Relaxed surfaces of AlN (P63mc)

Miller indices refer to the conventional cell with roughly a = 3.1 Å, c = 5.0 Å. A slab's termination, or an adsorbate's site, needn't be the most stable one. Unless it was free, the lattice is the bulk crystal's, which may come from another functional.

A (10-10) slab (12 Al and 12 N atoms), relaxed in r2SCAN:
24
Lattice="3.1059 0 0 0 4.9662 0 0 0 28.2653" pbc="T T F"
N 1.553 1.878 7.003
Al 1.553 0.13 7.207
Al 0 2.458 7.77
N 0 4.357 7.846
N 0 1.901 9.648
Al 0 0.016 9.686
Al 1.553 2.476 10.529
N 1.553 4.38 10.545
Al 1.553 0.005 12.346
N 1.553 1.9 12.337
Al 0 2.484 13.231
N 0 4.383 13.236
Al 0 0.001 15.034
N 0 1.9 15.029
Al 1.553 2.488 15.92
N 1.553 4.383 15.928
N 1.553 1.897 17.72
Al 1.553 4.959 17.736
Al 0 2.499 18.58
N 0 4.384 18.617
N 0 1.874 20.419
Al 0 4.942 20.496
Al 1.553 2.613 21.058
N 1.553 4.361 21.262

A (11-20) slab (14 Al and 14 N atoms), relaxed in r2SCAN:
28
Lattice="4.9662 0 0 0 5.3795 0 0 0 23.2376" pbc="T T F"
N 1.862 0.898 6.971
N 4.345 4.482 6.971
Al 0.096 0.737 7.143
Al 2.579 4.643 7.143
Al 2.476 1.806 8.462
N 4.372 1.792 8.503
N 1.889 3.588 8.503
Al 4.959 3.574 8.462
Al 0.002 0.891 10.075
N 1.902 0.907 10.06
Al 2.485 4.488 10.075
N 4.385 4.473 10.06
Al 2.483 1.795 11.619
N 4.381 1.792 11.619
Al 0 3.585 11.619
N 1.898 3.588 11.619
Al 0.002 0.891 13.163
N 1.902 0.907 13.177
Al 2.485 4.488 13.163
N 4.385 4.473 13.177
N 4.372 1.792 14.734
N 1.889 3.588 14.734
Al 2.476 1.806 14.775
Al 4.959 3.574 14.775
Al 0.096 0.737 16.095
Al 2.579 4.643 16.095
N 1.862 0.898 16.267
N 4.345 4.482 16.267

A (21-30) slab (22 Al and 22 N atoms), relaxed in r2SCAN:
44
Lattice="4.9662 0 0 0 8.2173 0 0 0 24.4252" pbc="T T F"
N 1.863 6.423 6.962
Al 0.105 6.297 7.161
N 4.344 4.67 7.32
Al 2.578 4.862 7.46
N 1.874 1.172 8.006
Al 0.116 1.095 8.202
Al 2.459 7.666 8.203
N 4.363 7.624 8.264
N 1.889 4.087 8.994
Al 4.962 4.071 8.955
Al 2.474 2.322 9.293
N 4.367 2.331 9.345
Al 0.005 7.018 10.023
N 1.903 7.038 9.988
Al 2.482 5.282 10.348
N 4.383 5.261 10.34
N 1.899 1.767 11.034
Al 0.007 1.76 11.054
Al 2.478 0 11.345
N 4.384 8.21 11.36
Al 0 4.694 12.042
N 1.896 4.694 12.038
Al 2.483 2.936 12.383
N 4.379 2.937 12.387
N 1.901 7.637 13.065
Al 4.961 7.63 13.08
Al 2.49 5.87 13.371
N 4.382 5.863 13.391
Al 4.965 2.349 14.077
N 1.899 2.369 14.085
Al 2.488 0.613 14.402
N 4.387 0.592 14.437
N 1.883 5.3 15.08
Al 4.957 5.309 15.132
N 4.372 3.544 15.431
Al 2.479 3.559 15.47
N 1.88 0.006 16.161
Al 2.599 6.535 16.224
Al 4.942 8.182 16.222
N 4.357 6.459 16.419
Al 0.095 2.769 16.965
N 1.861 2.961 17.105
Al 2.588 1.333 17.264
N 4.346 1.207 17.463

A (10-10) slab (16 Al and 16 N atoms), relaxed in r2SCAN with the first 8 atoms held:
32
Lattice="3.1059 0 0 0 4.9662 0 0 0 33.6448" pbc="T T F"
Al 0 0.007 15.029
N 0 1.905 15.029
Al 1.553 2.49 15.926
N 1.553 4.388 15.926
Al 1.553 0.007 17.719
N 1.553 1.905 17.719
Al 0 2.49 18.616
N 0 4.388 18.616
N 1.553 1.882 7.001
Al 1.553 0.134 7.205
Al 0 2.462 7.768
N 0 4.361 7.844
N 0 1.905 9.646
Al 0 0.02 9.684
Al 1.553 2.48 10.527
N 1.553 4.384 10.543
Al 1.553 0.01 12.343
N 1.553 1.905 12.336
Al 0 2.489 13.232
N 0 4.388 13.234
Al 0 0.006 20.413
N 0 1.905 20.411
Al 1.553 2.493 21.302
N 1.553 4.388 21.309
N 1.553 1.901 23.102
Al 1.553 4.963 23.117
Al 0 2.503 23.961
N 0 4.388 23.999
N 0 1.878 25.801
Al 0 4.945 25.877
Al 1.553 2.617 26.44
N 1.553 4.365 26.644
